Relaxed structures from a DFT study of Co on Cu's site at the 1/2⟨110⟩ 60° dislocation in Cu (Fm-3m)

They can include metastable forms and reference structures, such as a clean host or a free molecule. Learned potentials proposed many of the starting structures, and made any amorphous part.

The defect in the dipole's cell (CoCu629, net moment 1 μB), relaxed in PBEsol with the first 432 atoms held:
630
Lattice="38.3183 0 -0.6299 1.134 24.7042 0.6525 0 0 7.559" pbc="T T T"
Cu 18.339 0.992 -0.262
Cu 37.302 9.267 -0.253
Cu 22.832 0.849 -0.23
Cu 27.319 0.823 -0.156
Cu 19.851 2.97 -0.183
Cu 31.819 0.883 -0.057
Cu 24.316 2.868 -0.147
Cu 28.772 2.868 -0.083
Cu 16.905 5.121 -0.135
Cu 35.933 7.139 -0.117
Cu 36.321 1.027 0.007
Cu 33.232 2.956 -0.027
Cu 37.722 3.107 0.033
Cu 34.618 5.036 -0.019
Cu 1.882 7.311 0.271
Cu 22.476 23.546 0.329
Cu 33.239 19.514 0.436
Cu 26.986 23.493 0.387
Cu 31.522 23.528 0.525
Cu 34.638 21.572 0.59
Cu 36.044 23.65 0.636
Cu 2.519 1.179 0.718
Cu 0.779 5.183 0.729
Cu 37.773 19.651 0.664
Cu 39.147 21.733 0.676
Cu 3.948 3.23 0.837
Cu 36.519 17.538 0.844
Cu 7.054 1.239 0.867
Cu 38.01 13.446 0.908
Cu 20.588 0.906 1.011
Cu 16.083 1.089 0.986
Cu 11.574 1.232 0.953
Cu 8.514 3.272 1.002
Cu 5.376 5.264 1.049
Cu 36.582 11.314 0.997
Cu 35.155 15.408 1.004
Cu 25.073 0.823 1.06
Cu 22.087 2.905 1.091
Cu 26.544 2.857 1.143
Cu 17.604 3.058 1.067
Cu 13.071 3.241 1.051
Cu 19.151 5.034 1.129
Cu 14.624 5.216 1.125
Cu 9.965 5.306 1.124
Cu 38.073 7.225 1.056
Cu 35.164 9.186 1.094
Cu 29.57 0.842 1.157
Cu 34.068 0.947 1.237
Cu 31.001 2.902 1.207
Cu 32.408 4.977 1.225
Cu 33.777 7.071 1.185
Cu 16.478 7.215 1.163
Cu 8.213 7.37 1.197
Cu 12.332 7.409 1.169
Cu 13.807 9.441 1.219
Cu 9.595 9.493 1.25
Cu 35.471 3.026 1.258
Cu 36.843 5.107 1.274
Cu 5.38 9.435 1.33
Cu 6.79 11.538 1.327
Cu 15.279 11.455 1.26
Cu 11.032 11.574 1.276
Cu 8.23 13.638 1.325
Cu 12.496 13.624 1.302
Cu 9.696 15.72 1.333
Cu 13.987 15.659 1.337
Cu 6.839 17.767 1.347
Cu 3.883 19.775 1.335
Cu 2.234 23.81 1.326
Cu 4.005 7.338 1.35
Cu 2.533 11.462 1.442
Cu 3.964 13.57 1.393
Cu 1.111 15.571 1.445
Cu 5.401 15.675 1.358
Cu 2.503 17.683 1.365
Cu 15.524 17.684 1.382
Cu 11.186 17.778 1.36
Cu 17.148 19.687 1.429
Cu 8.288 19.837 1.367
Cu 12.703 19.811 1.406
Cu 5.296 21.849 1.355
Cu 9.753 21.882 1.421
Cu 6.732 23.905 1.412
Cu 1.119 9.351 1.524
Cu 18.7 21.659 1.49
Cu 14.21 21.822 1.469
Cu 15.713 23.815 1.548
Cu 11.227 23.913 1.505
Cu 24.729 23.501 1.611
Cu 20.22 23.628 1.573
Cu 32.362 21.517 1.75
Cu 29.252 23.505 1.707
Cu 0.26 1.11 1.93
Cu 35.528 19.575 1.856
Cu 36.899 21.653 1.904
Cu 33.785 23.576 1.852
Cu 38.3 23.733 1.927
Cu 1.669 3.186 1.986
Cu 38.663 17.619 2.031
Cu 4.785 1.219 2.052
Cu 9.318 1.248 2.18
Cu 13.827 1.177 2.232
Cu 6.231 3.251 2.2
Cu 3.078 5.236 2.17
Cu 38.716 11.397 2.162
Cu 37.29 15.494 2.156
Cu 34.39 17.446 2.242
Cu 22.832 0.849 2.29
Cu 18.339 0.992 2.257
Cu 19.851 2.97 2.336
Cu 15.343 3.156 2.32
Cu 10.794 3.279 2.294
Cu 37.302 9.267 2.267
Cu 35.876 13.363 2.262
Cu 27.319 0.823 2.363
Cu 24.316 2.868 2.373
Cu 28.772 2.868 2.437
Cu 16.905 5.121 2.384
Cu 7.662 5.286 2.365
Cu 12.299 5.29 2.387
Cu 35.933 7.139 2.403
Cu 14.389 7.326 2.424
Cu 10.282 7.41 2.438
Cu 31.819 0.883 2.463
Cu 36.321 1.027 2.526
Cu 33.232 2.956 2.492
Cu 34.618 5.036 2.501
Cu 6.117 7.343 2.503
Cu 15.915 9.339 2.473
Cu 7.49 9.461 2.54
Cu 11.7 9.499 2.49
Cu 13.156 11.537 2.525
Cu 37.722 3.107 2.552
Cu 4.665 11.505 2.634
Cu 8.911 11.566 2.556
Cu 6.098 13.609 2.611
Cu 10.362 13.648 2.569
Cu 14.627 13.561 2.56
Cu 7.548 15.706 2.6
Cu 11.843 15.705 2.593
Cu 4.669 17.732 2.61
Cu 13.359 17.744 2.632
Cu 9.011 17.784 2.611
Cu 1.675 19.72 2.579
Cu 6.086 19.815 2.609
Cu 10.493 19.836 2.647
Cu 3.066 21.799 2.589
Cu 7.524 21.876 2.647
Cu 4.482 23.87 2.623
Cu 3.256 9.406 2.669
Cu 1.828 13.517 2.715
Cu 3.254 15.63 2.651
Cu 14.919 19.76 2.68
Cu 16.449 21.751 2.742
Cu 11.98 21.866 2.709
Cu 8.982 23.918 2.724
Cu 1.882 7.311 2.79
Cu 22.476 23.546 2.849
Cu 17.964 23.725 2.821
Cu 13.468 23.881 2.791
Cu 26.986 23.493 2.907
Cu 33.239 19.514 2.956
Cu 31.522 23.528 3.045
Cu 34.638 21.572 3.11
Cu 2.519 1.179 3.238
Cu 0.779 5.183 3.249
Cu 37.773 19.651 3.183
Cu 39.147 21.733 3.195
Cu 36.044 23.65 3.156
Cu 7.054 1.239 3.387
Cu 3.948 3.23 3.357
Cu 38.01 13.446 3.427
Cu 36.519 17.538 3.364
Cu 20.588 0.906 3.531
Cu 16.083 1.089 3.505
Cu 11.574 1.232 3.472
Cu 8.514 3.272 3.521
Cu 36.582 11.314 3.517
Cu 35.155 15.408 3.524
Cu 25.073 0.823 3.579
Cu 22.087 2.905 3.61
Cu 17.604 3.058 3.587
Cu 13.071 3.241 3.571
Cu 19.151 5.034 3.649
Cu 14.624 5.216 3.644
Cu 5.376 5.264 3.569
Cu 9.965 5.306 3.644
Cu 38.073 7.225 3.576
Cu 35.164 9.186 3.614
Cu 29.57 0.842 3.676
Cu 26.544 2.857 3.662
Cu 31.001 2.902 3.727
Cu 32.408 4.977 3.744
Cu 33.777 7.071 3.705
Cu 16.478 7.215 3.683
Cu 8.213 7.37 3.717
Cu 12.332 7.409 3.689
Cu 13.807 9.441 3.739
Cu 34.068 0.947 3.757
Cu 35.471 3.026 3.777
Cu 36.843 5.107 3.793
Cu 5.38 9.435 3.849
Cu 9.595 9.493 3.769
Cu 6.79 11.538 3.847
Cu 15.279 11.455 3.779
Cu 11.032 11.574 3.796
Cu 8.23 13.638 3.844
Cu 12.496 13.624 3.822
Cu 2.234 23.81 3.846
Cu 4.005 7.338 3.87
Cu 3.964 13.57 3.913
Cu 5.401 15.675 3.878
Cu 9.696 15.72 3.853
Cu 13.987 15.659 3.857
Cu 2.503 17.683 3.885
Cu 15.524 17.684 3.902
Cu 6.839 17.767 3.866
Cu 11.186 17.778 3.88
Cu 17.148 19.687 3.948
Cu 3.883 19.775 3.854
Cu 8.288 19.837 3.887
Cu 12.703 19.811 3.925
Cu 5.296 21.849 3.875
Cu 9.753 21.882 3.941
Cu 6.732 23.905 3.932
Cu 1.119 9.351 4.043
Cu 2.533 11.462 3.961
Cu 1.111 15.571 3.965
Cu 18.7 21.659 4.01
Cu 14.21 21.822 3.989
Cu 11.227 23.913 4.024
Cu 24.729 23.501 4.13
Cu 20.22 23.628 4.093
Cu 15.713 23.815 4.068
Cu 29.252 23.505 4.226
Cu 32.362 21.517 4.27
Cu 0.26 1.11 4.449
Cu 35.528 19.575 4.376
Cu 36.899 21.653 4.424
Cu 33.785 23.576 4.372
Cu 38.3 23.733 4.447
Cu 1.669 3.186 4.505
Cu 38.663 17.619 4.55
Cu 4.785 1.219 4.571
Cu 9.318 1.248 4.7
Cu 6.231 3.251 4.719
Cu 3.078 5.236 4.69
Cu 38.716 11.397 4.681
Cu 37.29 15.494 4.676
Cu 22.832 0.849 4.81
Cu 18.339 0.992 4.777
Cu 13.827 1.177 4.751
Cu 15.343 3.156 4.84
Cu 10.794 3.279 4.814
Cu 37.302 9.267 4.786
Cu 35.876 13.363 4.781
Cu 34.39 17.446 4.762
Cu 27.319 0.823 4.883
Cu 24.316 2.868 4.892
Cu 19.851 2.97 4.856
Cu 16.905 5.121 4.904
Cu 7.662 5.286 4.885
Cu 12.299 5.29 4.907
Cu 35.933 7.139 4.922
Cu 14.389 7.326 4.943
Cu 31.819 0.883 4.982
Cu 36.321 1.027 5.046
Cu 28.772 2.868 4.956
Cu 33.232 2.956 5.012
Cu 34.618 5.036 5.02
Cu 6.117 7.343 5.022
Cu 10.282 7.41 4.958
Cu 15.915 9.339 4.992
Cu 11.7 9.499 5.01
Cu 13.156 11.537 5.045
Cu 37.722 3.107 5.072
Cu 7.49 9.461 5.06
Cu 8.911 11.566 5.076
Cu 6.098 13.609 5.131
Cu 10.362 13.648 5.089
Cu 14.627 13.561 5.08
Cu 7.548 15.706 5.12
Cu 11.843 15.705 5.113
Cu 4.669 17.732 5.129
Cu 9.011 17.784 5.13
Cu 1.675 19.72 5.099
Cu 6.086 19.815 5.129
Cu 3.066 21.799 5.109
Cu 4.482 23.87 5.142
Cu 3.256 9.406 5.188
Cu 4.665 11.505 5.153
Cu 1.828 13.517 5.234
Cu 3.254 15.63 5.17
Cu 13.359 17.744 5.151
Cu 10.493 19.836 5.167
Cu 14.919 19.76 5.199
Cu 7.524 21.876 5.167
Cu 11.98 21.866 5.229
Cu 8.982 23.918 5.244
Cu 1.882 7.311 5.31
Cu 16.449 21.751 5.262
Cu 17.964 23.725 5.341
Cu 13.468 23.881 5.311
Cu 22.476 23.546 5.368
Cu 26.986 23.493 5.427
Cu 33.239 19.514 5.476
Cu 34.638 21.571 5.63
Cu 31.522 23.528 5.564
Cu 37.773 19.651 5.703
Cu 39.147 21.733 5.715
Cu 36.044 23.65 5.675
Cu 2.519 1.179 5.758
Cu 0.779 5.183 5.768
Cu 7.054 1.239 5.907
Cu 3.948 3.23 5.877
Cu 38.01 13.446 5.947
Cu 36.519 17.538 5.883
Cu 16.083 1.089 6.025
Cu 11.574 1.232 5.992
Cu 8.514 3.272 6.041
Cu 36.582 11.314 6.036
Cu 35.155 15.408 6.043
Cu 25.073 0.823 6.099
Cu 20.588 0.906 6.05
Cu 22.087 2.905 6.13
Cu 17.604 3.058 6.107
Cu 13.071 3.241 6.09
Cu 5.376 5.264 6.088
Cu 38.073 7.225 6.096
Cu 35.164 9.186 6.133
Cu 29.57 0.842 6.196
Cu 26.544 2.857 6.182
Cu 31.001 2.902 6.247
Cu 19.151 5.034 6.168
Cu 14.624 5.216 6.164
Cu 9.965 5.306 6.164
Cu 33.777 7.071 6.224
Cu 16.478 7.215 6.202
Cu 8.213 7.37 6.236
Cu 12.332 7.409 6.209
Cu 34.068 0.947 6.277
Cu 35.471 3.026 6.297
Cu 32.408 4.977 6.264
Cu 36.843 5.107 6.313
Cu 13.807 9.441 6.258
Cu 9.595 9.493 6.289
Cu 15.279 11.455 6.299
Cu 11.032 11.574 6.316
Cu 12.496 13.624 6.342
Cu 4.005 7.338 6.389
Cu 5.38 9.435 6.369
Cu 6.79 11.538 6.367
Cu 3.964 13.57 6.433
Cu 8.23 13.638 6.364
Cu 5.401 15.675 6.397
Cu 9.696 15.72 6.373
Cu 13.987 15.659 6.377
Cu 2.503 17.683 6.404
Cu 15.524 17.684 6.422
Cu 6.839 17.767 6.386
Cu 11.186 17.778 6.4
Cu 3.883 19.775 6.374
Cu 8.288 19.837 6.406
Cu 12.703 19.811 6.445
Cu 5.296 21.849 6.395
Cu 2.234 23.81 6.365
Cu 2.533 11.462 6.481
Cu 1.111 15.571 6.484
Cu 17.148 19.687 6.468
Cu 18.7 21.659 6.53
Cu 14.21 21.822 6.509
Cu 9.753 21.882 6.461
Cu 6.732 23.905 6.452
Cu 11.227 23.913 6.544
Cu 1.119 9.351 6.563
Cu 24.729 23.501 6.65
Cu 20.22 23.628 6.614
Cu 15.713 23.815 6.588
Cu 29.252 23.505 6.746
Cu 32.362 21.517 6.789
Cu 35.528 19.575 6.895
Cu 36.899 21.653 6.944
Cu 33.785 23.576 6.892
Cu 0.26 1.11 6.969
Cu 1.669 3.186 7.025
Cu 38.3 23.733 6.966
Cu 4.785 1.219 7.091
Cu 38.663 17.619 7.07
Cu 9.318 1.248 7.22
Cu 6.231 3.251 7.239
Cu 3.078 5.236 7.209
Cu 38.716 11.397 7.201
Cu 37.29 15.494 7.196
Cu 13.827 1.177 7.271
Cu 10.794 3.279 7.334
Cu 35.876 13.363 7.301
Cu 34.39 17.446 7.281
Cu 15.343 3.156 7.359
Cu 7.662 5.286 7.405
Cu 12.299 5.29 7.426
Cu 6.117 7.343 7.542
Cu 14.389 7.326 7.463
Cu 10.282 7.41 7.478
Cu 15.915 9.339 7.512
Cu 11.7 9.499 7.53
Cu 7.49 9.461 7.58
Cu 13.156 11.537 7.565
Cu 8.911 11.566 7.595
Cu 10.362 13.648 7.61
Cu 14.627 13.561 7.599
Cu 7.548 15.706 7.64
Cu 11.843 15.705 7.633
Cu 4.669 17.732 7.649
Cu 1.675 19.72 7.619
Cu 6.086 19.815 7.648
Cu 3.066 21.799 7.628
Cu 3.256 9.406 7.708
Cu 4.665 11.505 7.673
Cu 6.098 13.609 7.651
Cu 3.254 15.63 7.69
Cu 13.359 17.744 7.671
Cu 9.011 17.784 7.651
Cu 10.493 19.836 7.686
Cu 14.919 19.76 7.72
Cu 7.524 21.876 7.688
Cu 11.98 21.866 7.75
Cu 4.482 23.87 7.662
Cu 1.828 13.517 7.754
Cu 16.449 21.751 7.781
Cu 8.982 23.918 7.763
Cu 13.468 23.881 7.83
Cu 17.964 23.725 7.86
Cu 34.447 11.238 -0.177
Cu 25.798 4.903 -0.085
Cu 21.377 4.966 -0.121
Cu 22.925 6.987 -0.073
Cu 27.272 6.961 -0.053
Cu 31.613 7.019 -0.056
Cu 18.604 7.118 -0.093
Cu 33.022 9.123 -0.105
Cu 30.175 11.14 -0.062
Cu 31.605 13.244 -0.091
Cu 30.205 4.933 -0.049
Cu 24.434 9.033 -0.037
Cu 28.729 9.042 -0.046
Cu 20.153 9.138 -0.045
Cu 25.908 11.104 -0.02
Cu 21.648 11.162 -0.005
Cu 23.125 13.189 0.022
Cu 27.351 13.179 -0.01
Cu 28.775 15.286 0.006
Cu 30.15 17.399 0.035
Cu 24.572 15.225 0.054
Cu 25.975 17.335 0.113
Cu 21.871 17.388 0.13
Cu 24.025 19.435 0.168
Cu 28.65 19.459 0.2
Cu 25.514 21.458 0.268
Cu 30.079 21.494 0.379
Cu 33.74 13.292 1.094
Cu 23.59 4.921 1.154
Cu 28.002 4.908 1.194
Cu 20.757 7.041 1.176
Cu 25.098 6.962 1.199
Cu 29.443 6.981 1.21
Cu 26.58 9.026 1.222
Cu 22.29 9.069 1.219
Cu 30.876 9.075 1.193
Cu 18.028 9.23 1.212
Cu 28.04 11.111 1.227
Cu 32.31 11.181 1.151
Cu 29.477 13.21 1.221
Cu 30.888 15.311 1.212
Cu 32.265 17.403 1.167
Cu 23.779 11.108 1.253
Cu 19.521 11.247 1.256
Cu 25.24 13.164 1.265
Cu 20.996 13.262 1.295
Cu 16.753 13.47 1.299
Cu 22.464 15.277 1.332
Cu 26.672 15.253 1.3
Cu 18.245 15.485 1.344
Cu 23.924 17.316 1.383
Cu 28.05 17.377 1.352
Cu 19.791 17.499 1.393
Cu 26.352 19.436 1.434
Cu 21.692 19.501 1.43
Cu 30.936 19.482 1.532
Cu 23.238 21.483 1.507
Cu 27.795 21.472 1.567
Cu 34.447 11.239 2.343
Cu 25.798 4.903 2.434
Cu 21.376 4.965 2.399
Cu 22.924 6.986 2.447
Cu 18.604 7.117 2.427
Cu 33.022 9.123 2.415
Cu 31.607 13.244 2.429
Cu 33.017 15.344 2.382
Cu 30.204 4.934 2.471
Cu 27.272 6.96 2.468
Cu 31.613 7.018 2.464
Cu 24.434 9.031 2.484
Cu 28.728 9.043 2.473
Cu 20.152 9.137 2.475
Cu 25.909 11.096 2.505
Cu 30.173 11.14 2.457
Cu 21.647 11.161 2.515
Cu 17.4 11.351 2.517
Cu 23.12 13.188 2.547
Cu 27.355 13.181 2.516
Cu 28.776 15.286 2.527
Cu 18.872 13.364 2.558
Cu 24.571 15.232 2.581
Cu 20.357 15.375 2.601
Cu 16.122 15.583 2.602
Cu 25.976 17.335 2.633
Cu 30.151 17.4 2.555
Cu 17.672 17.601 2.65
Cu 21.872 17.388 2.651
Cu 24.022 19.438 2.687
Cu 28.649 19.458 2.72
Cu 19.4 19.597 2.692
Cu 25.514 21.458 2.788
Cu 20.964 21.561 2.757
Cu 30.078 21.493 2.898
Cu 33.74 13.293 3.615
Cu 23.59 4.922 3.674
Cu 28.002 4.907 3.714
Cu 20.757 7.04 3.695
Cu 25.098 6.961 3.718
Cu 29.443 6.982 3.73
Cu 26.58 9.027 3.744
Cu 22.29 9.069 3.739
Cu 30.876 9.075 3.712
Cu 18.028 9.23 3.732
Cu 28.04 11.11 3.749
Cu 32.309 11.182 3.67
Cu 29.476 13.21 3.741
Cu 30.889 15.311 3.731
Cu 32.265 17.403 3.688
Cu 23.778 11.108 3.772
Cu 19.521 11.247 3.776
Cu 25.239 13.165 3.807
Cu 20.996 13.262 3.814
Cu 16.753 13.47 3.82
Cu 26.672 15.253 3.82
Cu 22.464 15.277 3.855
Cu 18.244 15.485 3.863
Cu 23.925 17.318 3.904
Cu 28.05 17.377 3.872
Cu 19.791 17.499 3.912
Cu 21.692 19.502 3.949
Cu 26.352 19.435 3.953
Cu 23.238 21.482 4.028
Cu 30.936 19.481 4.052
Cu 27.795 21.472 4.086
Cu 21.377 4.966 4.918
Cu 18.604 7.118 4.947
Cu 33.021 9.123 4.934
Cu 34.447 11.239 4.862
Cu 31.604 13.244 4.949
Cu 33.018 15.344 4.902
Cu 25.798 4.903 4.953
Cu 30.205 4.934 4.99
Cu 22.925 6.987 4.966
Cu 27.271 6.961 4.987
Cu 31.613 7.019 4.984
Cu 24.434 9.033 5.004
Cu 28.729 9.042 4.993
Cu 20.153 9.138 4.994
Cu 25.908 11.105 5.032
Cu 30.175 11.14 4.977
Cu 21.648 11.162 5.035
Cu 17.399 11.351 5.036
Cu 27.35 13.18 5.041
Cu 28.775 15.286 5.047
Cu 23.124 13.19 5.073
Cu 18.875 13.364 5.078
Cu 24.571 15.226 5.106
Cu 20.355 15.375 5.12
Cu 16.122 15.583 5.121
Cu 30.15 17.399 5.075
Cu 25.975 17.333 5.154
Cu 21.871 17.388 5.17
Cu 17.673 17.601 5.17
Cu 24.025 19.436 5.208
Cu 28.65 19.459 5.24
Cu 19.401 19.596 5.211
Cu 25.514 21.458 5.307
Cu 20.964 21.561 5.277
Cu 30.079 21.494 5.418
Cu 33.739 13.292 6.134
Cu 23.59 4.922 6.194
Cu 28.002 4.908 6.234
Cu 20.757 7.04 6.215
Cu 25.098 6.961 6.238
Cu 29.444 6.98 6.25
Cu 30.876 9.075 6.232
Cu 32.311 11.181 6.19
Cu 32.265 17.403 6.207
Cu 26.581 9.027 6.262
Cu 22.291 9.071 6.259
Cu 18.028 9.23 6.251
Cu 23.785 11.12 6.292
Cu 28.043 11.108 6.267
Cu 19.52 11.247 6.295
Co 25.239 13.165 6.315
Cu 29.476 13.21 6.26
Cu 20.996 13.262 6.334
Cu 16.754 13.47 6.339
Cu 26.667 15.241 6.34
Cu 30.89 15.311 6.251
Cu 22.461 15.279 6.373
Cu 18.243 15.485 6.383
Cu 23.924 17.317 6.424
Cu 28.049 17.375 6.391
Cu 19.791 17.498 6.432
Cu 26.352 19.435 6.473
Cu 21.691 19.502 6.469
Cu 23.238 21.482 6.547
Cu 30.935 19.481 6.572
Cu 27.795 21.471 6.606
Cu 33.018 15.344 7.422
Cu 17.399 11.351 7.557
Cu 18.875 13.364 7.597
Cu 20.355 15.375 7.641
Cu 16.122 15.583 7.642
Cu 17.673 17.601 7.689
Cu 19.401 19.596 7.731
Cu 20.964 21.56 7.797
